Relaxed structures: PdSeI2

Films of PdSeI2 with (010) faces were cut to different thicknesses. Each has the bulk's composition, and bare surfaces. Indices refer to the conventional cell of the ordered crystal (P-1). The in-plane lattice was held at the bulk's, and all atoms relaxed.

The (010) surface of PdSeI2 (P-1), 6.3 Å film, relaxed in PBEsol (VASP):
8
Lattice="4.0746 0.0016 0 -1.3329 8.7474 0 0 0 18.8354" pbc="T T F"
I 1.768 2.586 6.546
I 0.444 0.127 7.917
Pd 2.017 4.561 8.199
Se 2.112 6.782 9.296
Se -0.043 4.524 9.539
Pd 0.051 6.745 10.636
I 2.958 2.432 10.918
I 0.3 8.721 12.29

The (010) surface of PdSeI2 (P-1), 12.7 Å film, relaxed in PBEsol (VASP):
16
Lattice="4.0746 0.0016 0 -1.3329 8.7474 0 0 0 25.1613" pbc="T T F"
I 1.798 2.614 6.603
I -0.719 8.661 7.939
Pd 1.914 4.687 8.167
Se 2.108 6.798 9.389
Se -0.181 4.306 9.476
I 2.684 2.198 10.739
Pd -0.206 6.206 11.007
I -0.168 8.56 12.344
I 1.563 5.304 12.818
Pd 1.601 7.658 14.155
I 0.044 2.919 14.422
Se 2.909 0.81 15.686
Se -0.714 7.066 15.772
Pd 0.814 0.43 16.995
I 2.113 5.203 17.222
I 0.93 2.502 18.559

The (010) surface of PdSeI2 (P-1), 19.0 Å film, relaxed in PBEsol (VASP):
24
Lattice="4.0746 0.0016 0 -1.3329 8.7474 0 0 0 31.4871" pbc="T T F"
I 1.873 2.662 6.568
I -0.622 8.68 7.912
Pd 1.972 4.741 8.12
Se -0.146 4.314 9.444
Se 2.183 6.836 9.361
I 2.73 2.247 10.721
Pd -0.155 6.192 10.98
I -0.155 8.52 12.328
I 1.531 5.291 12.845
Pd 1.532 7.613 14.203
I 0.076 2.693 14.439
Se 2.858 0.776 15.721
Se -0.803 6.898 15.766
I 1.979 4.981 17.048
Pd 0.522 0.061 17.284
I 0.523 2.383 18.643
I 0.876 7.901 19.16
Pd 2.21 1.482 20.507
I -0.676 5.427 20.766
Se 2.201 3.36 22.043
Se 3.946 0.839 22.126
Pd 0.082 2.933 23.367
I 1.344 7.742 23.575
I 0.181 5.012 24.919
